Relaxed structures: I4/mmm In(101) on I4/mcm Mo2B(101)

11 cells of In(101) on 5 of Mo2B(101), with [1-3-1] along [010]; the film is strained by −0.2% and −3.6% in the plane and +3.3% along its normal. The learned potential PET-MAD placed the film on the substrate, for up to three pairs of terminations. DFT then relaxed up to 6 Å on each side of the interface, with the rest of the substrate held and the rest of the film rigid, and the same atoms of each slab alone.

The interface (B35In55Mo70), relaxed in r2SCAN+rVV10:
160
Lattice="-3.3442 4.4086 0 -16.2018 -8.8172 0 0 0 38.4" pbc="T T F"
Mo -18.494 -4.931 7.057
Mo -13.916 -4.931 7.057
Mo -9.338 -4.931 7.057
Mo -8.104 -0.523 7.057
Mo -3.526 -0.523 7.057
B -14.162 -7.236 7.359
B -12.928 -2.828 7.359
B -8.35 -2.828 7.359
B -7.116 1.581 7.359
B -2.538 1.581 7.359
Mo -16.361 -6.59 7.495
Mo -15.127 -2.182 7.495
Mo -10.549 -2.182 7.495
Mo -5.971 -2.182 7.495
Mo -4.737 2.227 7.495
Mo -16.25 -4.273 8.674
Mo -11.672 -4.273 8.674
Mo -10.438 0.136 8.674
Mo -5.86 0.136 8.674
Mo -1.282 0.136 8.674
B -15.143 -7.969 8.879
B -13.909 -3.56 8.879
B -9.331 -3.56 8.879
B -8.097 0.849 8.879
B -3.519 0.849 8.879
Mo -14.072 -5.952 9.307
Mo -12.838 -1.543 9.307
Mo -8.26 -1.543 9.307
Mo -3.682 -1.543 9.307
Mo -2.448 2.866 9.307
Mo -16.4 -6.693 10.476
Mo -15.166 -2.284 10.476
Mo -10.588 -2.284 10.476
Mo -6.01 -2.284 10.476
Mo -4.776 2.125 10.476
B -15.303 -4.649 10.857
B -10.725 -4.649 10.857
B -9.491 -0.24 10.857
B -4.913 -0.241 10.857
B -3.68 4.168 10.857
Mo -17.547 -4.036 11.066
Mo -12.969 -4.036 11.066
Mo -8.39 -4.036 11.066
Mo -7.157 0.372 11.066
Mo -2.579 0.372 11.066
Mo -14.172 -6.098 12.289
Mo -12.939 -1.69 12.289
Mo -8.36 -1.69 12.289
Mo -3.782 -1.69 12.289
Mo -2.549 2.719 12.289
B -16.461 -5.541 12.579
B -11.883 -5.541 12.579
B -10.649 -1.133 12.579
B -6.071 -1.133 12.579
B -4.838 3.276 12.579
Mo -16.542 -7.896 12.868
Mo -15.308 -3.487 12.868
Mo -10.73 -3.487 12.868
Mo -9.496 0.921 12.868
Mo -4.918 0.921 12.868
Mo -17.614 -4.091 14.108
Mo -13.034 -4.088 14.099
Mo -8.458 -4.088 14.12
Mo -7.228 0.315 14.121
Mo -2.643 0.319 14.101
B -17.632 -6.415 14.308
B -13.049 -6.417 14.288
B -11.816 -2.005 14.308
B -7.246 -2.006 14.325
B -6.005 2.397 14.296
Mo -15.371 -5.926 14.677
Mo -14.134 -1.523 14.683
Mo -9.56 -1.512 14.699
Mo -4.98 -1.518 14.686
Mo -3.739 2.885 14.684
Mo -16.672 -7.953 15.837
Mo -15.456 -3.552 15.836
Mo -5.044 0.861 15.84
Mo -10.868 -3.55 15.854
Mo -9.636 0.87 15.864
B -14.452 -7.467 16.3
B -13.205 -3.077 16.28
B -8.646 -3.058 16.313
B -2.8 1.343 16.289
B -7.405 1.354 16.298
Mo -13.182 -5.426 16.432
Mo -2.766 -1.009 16.446
Mo -17.742 -5.403 16.475
Mo -11.937 -1.011 16.479
Mo -7.368 -0.985 16.51
B -15.444 -8.206 17.738
Mo -15.489 -5.894 17.706
B -14.208 -3.84 17.692
B -9.659 -3.824 17.749
Mo -14.259 -1.543 17.681
Mo -9.678 -1.487 17.748
Mo -5.071 -1.497 17.715
B -3.787 0.571 17.692
Mo -3.836 2.899 17.707
B -8.404 0.627 17.774
Mo -11.985 -3.511 18.199
Mo -7.409 -3.419 18.207
Mo -16.541 -3.344 18.204
Mo -1.539 0.963 18.191
Mo -6.115 1.076 18.169
In -17.711 -5.524 19.727
In -12.168 -1.241 19.724
In -7.105 -1.073 19.783
In -14.516 -3.941 20.118
In -3.927 0.784 20.077
In -12.183 -5.58 20.245
In -15.227 -7.21 20.275
In -9.718 -2.989 20.255
In -7.464 2.063 20.43
In -4.766 3.606 20.403
In -9.724 0.168 20.677
In -17.866 -5.97 22.832
In -12.687 -1.946 22.835
In -7.012 -1.147 22.931
In -15.249 -3.973 23.134
In -4.306 0.837 23.096
In -14.892 -7.176 23.23
In -12.264 -5.159 23.175
In -9.716 -3.15 23.209
In -1.26 -0.36 23.29
In -7.338 2.035 23.353
In -10.065 0.005 23.483
In -16.758 -7.5 25.953
In -14.116 -5.497 25.953
In -17.109 -4.294 25.953
In -11.474 -3.493 25.953
In -5.839 -2.691 25.953
In -14.467 -2.29 25.953
In -8.832 -1.489 25.953
In -3.198 -0.687 25.953
In -11.825 -0.286 25.953
In -6.191 0.515 25.953
In -3.549 2.519 25.953
In -12.985 -6.959 28.692
In -15.978 -5.756 28.692
In -10.344 -4.955 28.692
In -18.971 -4.554 28.692
In -13.337 -3.752 28.692
In -7.702 -2.951 28.692
In -10.695 -1.748 28.692
In -5.06 -0.947 28.692
In -8.053 0.255 28.692
In -2.418 1.057 28.692
In -5.411 2.259 28.692
In -14.831 -7.229 31.454
In -17.824 -6.027 31.454
In -12.189 -5.226 31.454
In -15.182 -4.023 31.454
In -9.547 -3.222 31.454
In -12.54 -2.019 31.454
In -6.905 -1.218 31.454
In -1.271 -0.416 31.454
In -9.899 -0.015 31.454
In -4.264 0.786 31.454
In -7.257 1.989 31.454

The strained slab of I4/mmm In(101) alone (In55), relaxed in r2SCAN+rVV10:
55
Lattice="-3.3442 4.4086 0 -16.2018 -8.8172 0 0 0 24" pbc="T T F"
In -13.129 -6.948 6.39
In -16.122 -5.746 6.39
In -10.487 -4.944 6.39
In -19.115 -4.544 6.39
In -13.48 -3.742 6.39
In -7.845 -2.94 6.39
In -10.838 -1.738 6.39
In -5.204 -0.936 6.39
In -8.197 0.266 6.39
In -2.562 1.067 6.39
In -5.555 2.27 6.39
In -14.977 -7.242 9.175
In -17.97 -6.04 9.175
In -12.335 -5.238 9.175
In -15.328 -4.036 9.175
In -9.694 -3.234 9.175
In -12.686 -2.032 9.175
In -7.052 -1.23 9.175
In -1.417 -0.429 9.175
In -10.045 -0.028 9.175
In -4.41 0.774 9.175
In -7.403 1.976 9.175
In -16.846 -7.512 11.983
In -14.204 -5.508 11.983
In -17.197 -4.306 11.983
In -11.563 -3.504 11.983
In -5.928 -2.702 11.983
In -14.556 -2.302 11.983
In -8.921 -1.5 11.983
In -3.286 -0.699 11.983
In -11.914 -0.298 11.983
In -6.279 0.504 11.983
In -3.637 2.508 11.983
In -13.074 -6.97 14.723
In -16.067 -5.768 14.723
In -10.432 -4.966 14.723
In -19.06 -4.565 14.723
In -13.425 -3.764 14.723
In -7.79 -2.962 14.723
In -10.783 -1.76 14.723
In -5.149 -0.958 14.723
In -8.142 0.244 14.723
In -2.507 1.046 14.723
In -5.5 2.248 14.723
In -14.919 -7.241 17.485
In -17.912 -6.038 17.485
In -12.277 -5.237 17.485
In -15.27 -4.035 17.485
In -9.636 -3.233 17.485
In -12.629 -2.031 17.485
In -6.994 -1.229 17.485
In -1.359 -0.427 17.485
In -9.987 -0.027 17.485
In -4.352 0.775 17.485
In -7.345 1.977 17.485
